Relaxed surfaces of FeNi (P4/mmm)

Miller indices refer to the conventional cell with roughly a = 2.5 Å, c = 3.6 Å. A slab's termination, or an adsorbate's site, needn't be the most stable one. Unless it was free, the lattice is the bulk crystal's, which may come from another functional.

A (101) slab with O added as an adsorbate (Fe20Ni20O, net moment 68.8 μB), relaxed in RPBE with the first 24 atoms held:
41
Lattice="5.0855 4.4166 0 -5.0855 4.4166 0 0 0 22.4563" pbc="T T F"
Fe 0 0.06 5.834
Fe -2.543 4.476 5.834
Fe 0 4.476 5.834
Fe 2.543 4.476 5.834
Ni -1.271 2.261 5.868
Ni 1.271 2.261 5.868
Ni -1.271 6.678 5.868
Ni 1.271 6.678 5.868
Fe -2.543 2.929 7.906
Fe 0 2.929 7.906
Fe 2.543 2.929 7.906
Ni -3.814 5.133 7.89
Ni -1.271 5.133 7.89
Ni 1.271 5.133 7.89
Ni 3.814 5.133 7.89
Fe 0 7.345 7.906
Fe 0 1.489 9.978
Ni -3.814 3.697 9.978
Ni -1.271 3.697 9.978
Ni 1.271 3.697 9.978
Ni 3.814 3.697 9.978
Fe -2.543 5.905 9.978
Fe 0 5.905 9.978
Fe 2.543 5.905 9.978
Fe -0.01 4.448 12.044
Fe 2.553 4.448 12.044
Ni 1.272 6.655 12.039
Fe 0.015 0.038 12.058
Ni -1.268 2.258 12.068
Ni 1.272 2.259 12.091
Fe -2.557 4.455 12.058
Ni -1.275 6.674 12.068
Fe -2.549 2.896 14.095
Ni -1.241 5.088 14.061
Ni 1.272 5.146 14.055
Ni 3.784 5.088 14.061
Fe 0.007 7.312 14.094
Fe -0.016 2.903 14.219
Fe 2.559 2.903 14.219
Ni -3.814 5.044 14.19
O 1.271 2.175 15.356
